Relaxed point defects in Li3AlSe3 (Pm)

Each is one defect in a periodic cell, named by the atoms that it adds and removes. Nearby atoms may have rearranged, and its site needn't be the most stable one. Unless it was free, the lattice is the bulk crystal's, which may come from another functional.

As in place of one Se atom (Al12AsLi36Se35, charge +1), loosely relaxed in r2SCAN:
84
Lattice="7.0937 0 6.69 0 12.6967 0 -6.8046 0 12.9711" pbc="T T T"
Al 0.08 2.082 2.18
Al 0.08 10.599 2.179
Li 0.107 6.34 2.348
As 1.454 12.691 2.691
Se 1.015 4.04 3.105
Se 1.01 8.641 3.107
Li -1.031 4.624 4.684
Li -1.039 8.051 4.676
Li 2.621 6.339 4.97
Li -1.049 12.688 5.293
Li -2.384 2.236 6.037
Li -2.38 10.445 6.041
Li 4.66 2.259 6.433
Se 0.026 6.34 6.356
Se 3.65 8.231 6.45
Li 4.651 10.421 6.409
Se 0.076 2.054 6.51
Se 3.653 4.448 6.454
Se 0.081 10.63 6.505
Se -3.281 12.69 6.519
Se 3.716 12.688 6.694
Li 1.341 12.692 6.909
Li 1.232 4.214 7.073
Li 1.23 8.467 7.069
Al -2.237 6.34 7.156
Al 4.77 6.341 7.306
Al -3.23 12.69 8.833
Al 0.065 2.056 8.864
Li -3.396 4.032 8.878
Li -3.391 8.653 8.875
Al 0.064 10.628 8.861
Li 0.176 6.344 8.959
Al 3.831 12.691 9.018
Li 3.572 4.046 9.095
Li 3.57 8.635 9.092
Se -2.326 6.343 9.546
Se 1.079 3.994 9.716
Se 4.696 6.341 9.701
Se 1.079 8.69 9.712
Se 1.344 12.691 9.707
Se -2.147 1.869 9.902
Se 4.973 1.893 9.945
Se -2.146 10.815 9.899
Se 4.973 10.791 9.946
Li -0.996 4.563 11.29
Li -0.999 8.13 11.29
Li -4.28 6.348 11.372
Li 2.684 6.341 11.515
Li -0.926 12.681 11.487
Li -5.485 12.679 12.142
Li 1.513 12.693 12.55
Li -2.454 2.177 12.905
Se 3.76 4.443 12.948
Se -3.228 4.461 12.861
Se 0.126 6.341 12.867
Se -3.225 8.228 12.87
Se 3.763 8.238 12.945
Li -2.441 10.507 12.991
Se 0.026 1.962 13.058
Se 0.04 10.716 13.056
Li 1.298 4.151 13.508
Li -5.638 4.262 13.456
Li -5.637 8.418 13.462
Li 1.303 8.526 13.506
Se -3.66 0.001 13.726
Al -2.104 6.341 13.755
Al 0.243 2.013 15.397
Al 0.253 10.668 15.395
Li -3.313 4.079 15.53
Li 0.345 6.341 15.453
Li -3.318 8.588 15.54
Al -2.967 12.69 16.015
Se -2.153 6.336 16.14
Se 1.248 3.995 16.153
Se 1.253 8.684 16.152
Se 1.476 12.689 16.264
Se -1.9 1.989 16.573
Se -1.901 10.685 16.554
Li -0.766 4.49 17.86
Li -0.757 8.196 17.862
Li -0.906 12.695 18.454
Se 0.219 6.341 19.425
Se 0.333 2.105 19.494
Se 0.325 10.568 19.489

As in place of one Se atom (Al12AsLi36Se35, atomic moments summing to 0.5 μB), loosely relaxed in r2SCAN:
84
Lattice="7.0937 0 6.69 0 12.6967 0 -6.8046 0 12.9711" pbc="T T T"
Al 0.021 2.051 2.304
Al -0.001 10.63 2.285
Li 0.079 6.339 2.362
As 1.253 12.681 3.029
Se 0.995 4.053 3.12
Se 0.962 8.631 3.121
Li -1.026 4.59 4.725
Li -1.041 8.086 4.723
Li 2.597 6.295 4.951
Li -1.162 12.693 5.089
Li -2.407 2.232 6.047
Li 1.427 0.022 6.059
Li -2.39 10.462 6.092
Se 0.068 2.06 6.427
Se 3.672 4.433 6.435
Se 0.029 6.339 6.353
Se 3.661 8.226 6.404
Se 0.098 10.647 6.384
Se -3.3 0.004 6.507
Li 4.688 2.241 6.614
Li 4.646 10.433 6.6
Se 3.722 12.693 6.669
Li 1.231 4.201 7.032
Li 1.229 8.487 7.003
Al -2.226 6.333 7.192
Al 4.77 6.339 7.295
Al 0.086 10.694 8.747
Al -3.229 -0.001 8.825
Al 0.072 2.016 8.791
Li -3.4 4.027 8.932
Li -3.363 8.653 8.94
Li 0.185 6.369 8.962
Al 3.717 12.693 8.995
Li 3.532 4.074 9.086
Li 3.534 8.615 9.068
Se 1.064 3.988 9.646
Se -2.306 6.34 9.575
Se 1.071 8.727 9.623
Se 1.312 0.001 9.693
Se 4.669 6.345 9.691
Se -2.122 1.888 9.839
Se -2.104 10.798 9.788
Se 4.839 1.928 9.928
Se 4.827 10.762 9.931
Li -0.941 4.554 11.291
Li -4.238 6.401 11.409
Li -0.873 8.367 11.436
Li 2.705 6.344 11.553
Li -1.136 12.539 11.709
Li -5.437 12.657 12.353
Li 1.526 12.689 12.415
Se -6.747 2.051 12.911
Li -2.279 2.212 12.868
Se -3.21 4.467 12.862
Se 0.146 6.354 12.899
Se -3.186 8.282 12.916
Se 0.187 2.012 13.02
Se 3.763 4.452 12.975
Se 3.782 8.23 12.982
Se 0.246 10.612 13.034
Se -3.206 12.65 13.21
Li -5.635 4.228 13.479
Li -5.632 8.463 13.485
Li 1.327 4.186 13.589
Li 1.375 8.454 13.641
Li -2.178 10.431 13.565
Al -2.103 6.356 13.759
Al 0.238 1.995 15.365
Al 0.305 10.67 15.392
Al -3.092 0.01 15.534
Li -3.308 4.04 15.529
Li 0.332 6.324 15.518
Li -3.357 8.554 15.622
Se -2.166 6.315 16.149
Se 1.224 3.971 16.211
Se 1.254 8.678 16.241
Se 1.473 12.686 16.302
Se -1.951 1.912 16.447
Se -1.952 10.73 16.361
Li -0.788 4.456 17.872
Li -0.782 8.224 17.893
Li -0.94 0.01 18.293
Se 0.226 6.339 19.439
Se 0.302 10.611 19.585
